Relaxed structures: P2/c InTaO4(11-1) on P63mc CdSe(10-10)

2 cells of InTaO4(11-1) on 3 of CdSe(10-10), with [101] along [0001]; the film is strained by +1.3% and −5.0% in the plane and +1.8% along its normal. The learned potential PET-MAD placed the film on the substrate, for up to three pairs of terminations. DFT then relaxed up to 6 Å on each side of the interface, with the rest of the substrate held and the rest of the film rigid, and the same atoms of each slab alone.

The interface (36 Cd, 24 In, 96 O, 36 Se and 24 Ta atoms), relaxed in r2SCAN+rVV10:
216
Lattice="0 7.0487 0 -12.9854 0 0 0 0 53.76" pbc="T T F"
Se -10.822 4.154 7.178
Se -6.494 4.154 7.178
Se -2.165 4.154 7.178
Cd -10.818 6.536 8.015
Cd -6.49 6.536 8.015
Cd -2.161 6.536 8.015
Cd -8.657 3.524 8.527
Cd -4.328 3.524 8.527
Cd 0 3.524 8.527
Se -8.656 0.805 8.646
Se -4.327 0.805 8.646
Se 0.001 0.805 8.646
Se -8.658 4.354 11.08
Se -4.329 4.354 11.08
Se -0.001 4.354 11.08
Cd -8.656 7.003 11.166
Cd -4.328 7.003 11.166
Cd 0.001 7.003 11.166
Se -10.821 0.87 12.358
Se -6.493 0.87 12.358
Se -2.164 0.87 12.358
Cd -10.821 3.523 12.358
Cd -6.493 3.523 12.358
Cd -2.164 3.523 12.358
Se -10.821 4.394 14.857
Se -6.493 4.394 14.857
Se -2.164 4.394 14.857
Cd -10.821 7.047 14.857
Cd -6.493 7.047 14.857
Cd -2.164 7.047 14.857
Se -8.657 0.87 16.107
Se -4.329 0.87 16.107
Se 0 0.87 16.107
Cd -8.657 3.523 16.107
Cd -4.329 3.523 16.107
Cd 0 3.523 16.107
Se -8.657 4.394 18.606
Se -4.329 4.394 18.606
Se 0 4.394 18.606
Cd -8.657 7.047 18.606
Cd -4.329 7.047 18.606
Cd 0 7.047 18.606
Se -10.821 0.87 19.855
Se -6.493 0.87 19.855
Se -2.164 0.87 19.855
Cd -10.821 3.523 19.855
Cd -6.493 3.523 19.855
Cd -2.164 3.523 19.855
Se -10.821 4.394 22.354
Se -6.493 4.394 22.354
Se -2.164 4.394 22.354
Cd -10.821 7.047 22.354
Cd -6.493 7.047 22.354
Cd -2.164 7.047 22.354
Se 0.001 0.937 23.445
Se -8.658 0.874 23.528
Cd -4.336 3.443 23.587
Cd -8.653 3.512 23.554
Cd 0 3.572 23.601
Se -4.303 0.803 23.791
Cd -0.023 6.981 25.823
Cd -8.706 6.956 25.96
Se -8.715 4.314 26.062
Se -12.981 4.381 26.102
Se -4.566 4.519 26.074
Cd -4.096 0.13 26.535
Cd -2.342 3.518 26.848
Cd -6.621 3.215 27.127
Se -10.902 0.578 27.158
Cd -10.823 3.224 27.173
Se -6.624 0.638 27.318
Se -1.758 1.073 27.367
O -9.139 2.455 28.936
O -2.552 3.58 29.1
O -2.731 6.157 29.104
O -11.026 4.398 29.24
O -4.481 1.215 29.309
O -8.747 6.674 29.448
O -6.657 3.011 29.628
In -10.919 6.495 29.703
Ta -7.801 1.278 29.821
O -5.134 5.234 29.814
In -4.485 3.203 29.912
O -0.141 6.27 29.869
In -0.689 1.335 30.111
O -11.525 1.563 30.053
Ta -1.505 4.893 30.06
Ta -10.357 3.037 30.345
In -7.198 5.098 30.286
Ta -4.036 6.796 30.306
O -6.589 0.149 30.821
O -0.495 3.407 30.757
O -2.506 1.02 31.104
O -8.992 4.481 31.1
O -8.935 1.758 31.297
O -2.707 5.257 31.422
O -10.907 6.325 31.946
O -4.397 2.853 31.997
O -10.916 3.48 32.213
O -4.393 0.017 32.273
O -0.019 1.108 32.372
O -6.46 4.697 32.363
Ta -3.059 1.463 32.946
In -12.838 3.174 32.931
Ta -9.589 5.005 32.921
O -0.333 5.297 33.027
In -6.302 6.778 33
O -6.827 1.822 33.119
O -8.439 6.496 33.16
O -1.958 2.973 33.255
In -8.942 1.555 33.397
Ta -5.702 3.299 33.397
Ta -12.201 6.791 33.365
In -2.438 5.069 33.463
O -8.78 3.634 33.936
O -2.255 0.1 33.961
O -10.841 1.198 34.141
O -4.356 4.741 34.161
O -4.413 1.894 34.322
O -10.905 5.418 34.322
O -12.689 3.02 35.095
O -6.197 6.545 35.095
O -12.756 0.189 35.266
O -6.263 3.713 35.266
O -8.298 1.306 35.502
O -1.805 4.83 35.502
Ta -11.384 1.643 36.014
Ta -4.891 5.167 36.014
In -8.144 3.373 36.07
In -1.651 6.897 36.07
O -2.137 1.951 36.183
O -8.63 5.475 36.183
O -10.265 3.131 36.329
O -3.772 6.655 36.329
In -4.257 1.709 36.44
In -10.75 5.233 36.44
Ta -1.018 3.44 36.496
Ta -7.511 6.964 36.496
O -10.597 0.252 37.006
O -4.105 3.776 37.006
O -6.139 1.369 37.245
O -12.631 4.893 37.245
O -12.698 2.063 37.416
O -6.205 5.588 37.416
O -7.989 3.19 38.188
O -1.496 6.714 38.188
O -8.056 0.358 38.359
O -1.563 3.883 38.359
O -3.598 1.476 38.595
O -10.09 5 38.595
Ta -6.684 1.812 39.107
Ta -0.191 5.336 39.107
In -9.936 0.018 39.163
In -3.444 3.542 39.163
O -10.422 2.12 39.276
O -3.93 5.644 39.276
O -5.565 3.3 39.422
O -12.057 6.825 39.422
In -12.542 1.878 39.533
In -6.05 5.402 39.533
Ta -2.811 0.085 39.589
Ta -9.303 3.61 39.589
O -5.897 0.421 40.099
O -12.39 3.945 40.099
O -1.438 1.538 40.338
O -7.931 5.062 40.338
O -7.998 2.233 40.509
O -1.505 5.757 40.509
O -3.289 3.359 41.281
O -9.781 6.884 41.281
O -3.355 0.528 41.453
O -9.848 4.052 41.453
O -11.892 1.635 41.675
O -5.399 5.16 41.675
In -5.253 0.199 42.181
Ta -2.013 1.993 42.195
In -11.745 3.723 42.181
Ta -8.505 5.517 42.195
O -5.749 2.297 42.387
O -12.241 5.821 42.387
O -0.867 3.451 42.526
O -7.36 6.976 42.526
In -7.888 2.017 42.643
In -1.395 5.541 42.643
Ta -11.103 0.265 42.7
Ta -4.61 3.789 42.7
O -1.236 0.574 43.167
O -7.728 4.098 43.167
O -9.76 1.676 43.461
O -3.268 5.2 43.461
O -3.307 2.383 43.61
O -9.8 5.907 43.61
O -11.566 3.486 44.247
O -5.073 7.01 44.247
O -11.672 0.646 44.569
O -5.179 4.17 44.569
O -7.287 1.791 44.806
O -0.795 5.315 44.806
In -0.624 0.375 45.231
In -7.117 3.899 45.231
Ta -10.244 2.046 45.428
Ta -3.751 5.57 45.428
Ta -6.222 0.393 45.634
Ta -12.715 3.917 45.634
O -1.077 2.403 45.716
O -7.57 5.927 45.716
O -2.651 0.103 45.792
In -3.256 2.192 45.759
O -9.143 3.628 45.792
In -9.749 5.716 45.759
O -9.543 0.644 46.356
O -3.05 4.169 46.356
O -5.177 1.715 46.477
O -11.67 5.239 46.477
O -11.612 2.53 46.6
O -5.119 6.055 46.6

The strained slab of P2/c InTaO4(11-1) alone (24 In, 96 O and 24 Ta atoms), relaxed in r2SCAN+rVV10:
144
Lattice="0 7.0487 0 -12.9854 0 0 0 0 30.72" pbc="T T F"
O -9.076 2.717 6.554
O -2.584 6.242 6.554
O -9.004 0.004 6.682
O -2.511 3.528 6.682
O -4.644 1.088 6.797
O -11.137 4.612 6.797
O -11.53 1.63 7.369
O -6.617 2.849 7.445
In -4.435 3.065 7.402
O -5.038 5.155 7.369
O -0.125 6.374 7.445
In -10.928 6.589 7.402
Ta -7.967 1.34 7.514
Ta -1.474 4.865 7.515
Ta -10.441 3.212 7.731
Ta -3.949 6.737 7.731
In -0.584 1.357 7.918
In -7.076 4.881 7.918
O -0.406 3.465 8.347
O -6.899 6.989 8.347
O -2.526 1.089 8.586
O -9.018 4.613 8.586
O -9.113 1.766 8.904
O -2.621 5.29 8.904
O -4.392 2.873 9.552
O -10.885 6.398 9.552
O -4.428 0.045 9.702
O -10.92 3.569 9.702
O -12.964 1.154 9.981
O -6.471 4.678 9.981
Ta -3.089 1.462 10.46
In -12.802 3.237 10.513
Ta -9.582 4.986 10.46
In -6.309 6.761 10.513
O -6.835 1.803 10.625
O -0.342 5.328 10.625
O -1.954 2.955 10.773
O -8.447 6.48 10.773
In -8.943 1.529 10.976
Ta -5.694 3.265 10.964
In -2.45 5.053 10.976
Ta -12.186 6.789 10.964
O -2.294 0.093 11.48
O -8.787 3.617 11.48
O -10.843 1.212 11.714
O -4.351 4.737 11.714
O -4.415 1.891 11.877
O -10.908 5.416 11.877
O -12.691 3.018 12.65
O -6.199 6.543 12.65
O -12.758 0.187 12.821
O -6.265 3.711 12.821
O -8.3 1.304 13.057
O -1.807 4.828 13.057
Ta -11.386 1.64 13.569
In -8.146 3.371 13.625
Ta -4.894 5.165 13.569
In -1.654 6.895 13.625
O -2.139 1.948 13.738
O -8.632 5.473 13.738
O -10.267 3.129 13.884
O -3.774 6.653 13.884
In -4.259 1.706 13.995
In -10.752 5.231 13.995
Ta -1.02 3.438 14.051
Ta -7.513 6.962 14.051
O -10.6 0.249 14.561
O -4.107 3.774 14.561
O -6.141 1.366 14.8
O -12.633 4.891 14.8
O -12.7 2.061 14.971
O -6.207 5.585 14.971
O -7.991 3.188 15.743
O -1.498 6.712 15.743
O -8.058 0.356 15.914
O -1.565 3.88 15.914
O -3.6 1.473 16.15
O -10.092 4.998 16.15
In -9.939 0.016 16.718
Ta -6.686 1.81 16.662
In -3.446 3.54 16.718
Ta -0.193 5.334 16.662
O -10.425 2.118 16.831
O -3.932 5.642 16.831
O -5.567 3.298 16.977
O -12.059 6.822 16.977
Ta -2.813 0.083 17.144
In -12.544 1.876 17.088
Ta -9.306 3.607 17.144
In -6.052 5.4 17.088
O -5.899 0.419 17.654
O -12.392 3.943 17.654
O -1.441 1.536 17.893
O -7.933 5.06 17.893
O -8 2.23 18.064
O -1.507 5.755 18.064
O -3.291 3.357 18.836
O -9.784 6.881 18.836
O -3.358 0.525 19.008
O -9.85 4.05 19.008
O -11.894 1.633 19.23
O -5.402 5.157 19.23
In -5.255 0.197 19.736
In -11.748 3.721 19.736
Ta -2.015 1.99 19.75
Ta -8.508 5.515 19.75
O -5.751 2.295 19.942
O -12.243 5.819 19.942
O -0.869 3.449 20.081
O -7.362 6.973 20.081
In -7.89 2.014 20.198
In -1.397 5.539 20.198
Ta -11.105 0.262 20.255
Ta -4.612 3.787 20.255
O -1.238 0.572 20.722
O -7.731 4.096 20.722
O -9.763 1.674 21.016
O -3.27 5.198 21.016
O -3.31 2.381 21.165
O -9.802 5.905 21.165
O -11.568 3.484 21.802
O -5.075 7.008 21.802
O -11.674 0.643 22.124
O -5.182 4.168 22.124
O -7.29 1.789 22.361
O -0.797 5.313 22.361
In -0.626 0.372 22.786
In -7.119 3.897 22.786
Ta -10.246 2.044 22.983
Ta -3.754 5.568 22.983
Ta -6.224 0.391 23.189
Ta -12.717 3.915 23.189
O -2.653 0.101 23.348
In -3.259 2.19 23.314
O -1.079 2.401 23.271
O -9.146 3.625 23.348
In -9.751 5.714 23.314
O -7.572 5.925 23.271
O -9.545 0.642 23.911
O -3.052 4.166 23.911
O -5.179 1.712 24.032
O -11.672 5.237 24.032
O -11.614 2.528 24.155
O -5.121 6.052 24.155
